Computed properties of BaVN2 (P4/nmm)

BaVN2 was built from BaTiN2 (P4/nmm; itself a constructed crystal) by replacing Ti by V.

Structure relaxed by r2SCAN in our DFT code. Relaxed separately: the hybrid HSE06 (our DFT code), PBEsol (our DFT code) and the machine-learned potential SevenNet-0.

Computing times, on virtual CPUs of a shared AMD EPYC server
Method | k-points | One run
r2SCAN (our DFT code) | 10×10×5 | 37 s on 1 CPU
PBEsol (our DFT code) | 10×10×5 | 28 s on 1 CPU
r2SCAN+rVV10 (our DFT code) | 10×10×5 | 37 s on 1 CPU
MS1 (VASP) | 10×10×5 | not given
HSE06 (our DFT code) | 10×10×5 | 72 s on 6 CPUs
HISS (our DFT code) | 10×10×5 | 89 s on 6 CPUs
SevenNet-0 | n/a | under 1 s on 1 CPU
PBEsol+DMFT (w2dynamics) | 10×10×6 | not given
One run is the wall time to compute the 8-atom cell from scratch, at fixed geometry with those k-points, plus any analysis of its bands, orbitals and charges, which differs between methods. DMFT's k-points and times are for primitive cells, which can have fewer atoms, and one run covers its bands and all the iterations of its loop.

A machine-learned potential finds that this structure, once disturbed, distorts and gains at least 15 meV per atom. HSE06 tends to make a metal's bands too wide and its moments too large, so a GGA is often nearer to measurement. The density of states is a broadened average over interpolated bands, and can be 20% or more from the value at the Fermi level itself.

Property | Method and value
Formation energy (eV/atom) | r2SCAN gives −1.117, HSE06 gives −0.940, PBEsol gives −1.054, SevenNet-0 gives −1.029
Volume per atom (Å³) | r2SCAN gives 15.18, HSE06 gives 15.07, PBEsol gives 14.72, SevenNet-0 gives 15.76
Density of states at E_F (states/eV per atom) | r2SCAN gives 0.69, HSE06 gives 0.53, PBEsol gives 0.68
Highest phonon at Γ (cm⁻¹) | r2SCAN gives 758, HSE06 gives 783, PBEsol gives 756, SevenNet-0 gives 700

It has no band gap in r2SCAN, and the states at the Fermi level are mainly V d and Ba d. It has none in HSE06 or HISS either. Dynamical mean-field theory (PBEsol+DMFT in w2dynamics; U = 5.8 eV and J = 0.64 eV on V d; a static U of 6 eV on N p) describes the paramagnet at 600 K. Such results depend on U and J, and some true Mott insulators stay metals. The paramagnet is a metal whose quasiparticles are damped, so its mass enhancement is rough. It has a mass enhancement of 1.9 and no large unscreened d moment.

At 0 K, r2SCAN finds it unstable, with imaginary vibration at the zone centre (down to 154i cm⁻¹).

The crystal is tetragonal (P4/nmm). Its primitive cell in POSCAR format:
BaVN2
1.0
3.9083 0 0
0 3.9083 0
0 0 7.9495
N V Ba
4 2 2
Direct
0 0 0
0.5 0.5 0
0.5 0 0.7078
0 0.5 0.2922
0.5 0 0.9256
0 0.5 0.0744
0.5 0 0.3255
0 0.5 0.6745